Relaxed surfaces of Ti3ScN4 (Cmmm)

Miller indices refer to the conventional cell with roughly a = 6.1 Å, b = 8.6 Å, c = 3.0 Å. A slab's termination, or an adsorbate's site, needn't be the most stable one. Unless it was free, the lattice is the bulk crystal's, which may come from another functional.

A (201) slab with O added as an adsorbate (16 N, 1 O, 4 Sc and 12 Ti atoms), relaxed in RPBE with the first 16 atoms held:
33
Lattice="6.1286 0 0 0.0037 6.1286 0 0 0 21.4762" pbc="T T F"
N 1.561 1.56 6.202
N 4.558 1.558 6.24
N 4.55 4.547 6.179
N 1.56 4.557 6.24
Sc 6.117 6.113 6.21
Ti 3.037 0.019 6.409
Ti 0.021 3.037 6.409
Ti 3.065 3.063 6.391
N 3.042 3.04 8.335
N 0.018 0.018 8.372
N 3.041 0.021 8.378
Ti 1.514 1.513 8.429
N 0.023 3.041 8.378
Sc 4.608 4.605 8.433
Ti 4.633 1.498 8.476
Ti 1.501 4.632 8.476
Ti 0.067 3.07 10.54
Ti 2.999 6.122 10.545
N 1.513 1.509 10.622
N 4.622 1.512 10.615
Sc 3.033 3.074 10.579
N 1.515 4.623 10.571
N 4.628 4.618 10.649
Ti 0.046 6.128 10.55
Ti 4.615 1.526 12.574
Ti 4.641 4.602 12.608
N 6.097 3.07 12.702
N 3.151 6.109 12.7
N 6.083 6.11 12.72
Sc 1.544 1.513 12.823
N 3.179 3.053 12.787
Ti 1.569 4.582 13.177
O 1.542 4.621 14.825

A (201) slab (16 N, 4 Sc and 12 Ti atoms), relaxed in RPBE with the first 16 atoms held:
32
Lattice="6.1286 0 0 0.0037 6.1286 0 0 0 21.4762" pbc="T T F"
N 1.561 1.56 6.202
N 4.558 1.558 6.24
N 4.55 4.547 6.179
N 1.56 4.557 6.24
Sc 6.117 6.113 6.21
Ti 3.037 0.019 6.409
Ti 0.021 3.037 6.409
Ti 3.065 3.063 6.391
N 3.042 3.04 8.335
N 0.018 0.018 8.372
N 3.041 0.021 8.378
Ti 1.514 1.513 8.429
N 0.023 3.041 8.378
Sc 4.608 4.605 8.433
Ti 4.633 1.498 8.476
Ti 1.501 4.632 8.476
Ti 0.014 0.014 10.548
Ti 3.027 0.03 10.501
Ti 0.031 3.026 10.502
Sc 3.055 3.053 10.543
N 1.512 1.51 10.601
N 4.618 1.508 10.594
N 1.511 4.617 10.594
N 4.62 4.617 10.636
Ti 4.622 1.509 12.567
Ti 1.512 4.62 12.567
Ti 4.596 4.594 12.583
N 6.102 3.1 12.732
N 3.105 6.1 12.732
Sc 1.545 1.544 12.763
N 3.112 3.112 12.8
N 6.101 6.097 12.779
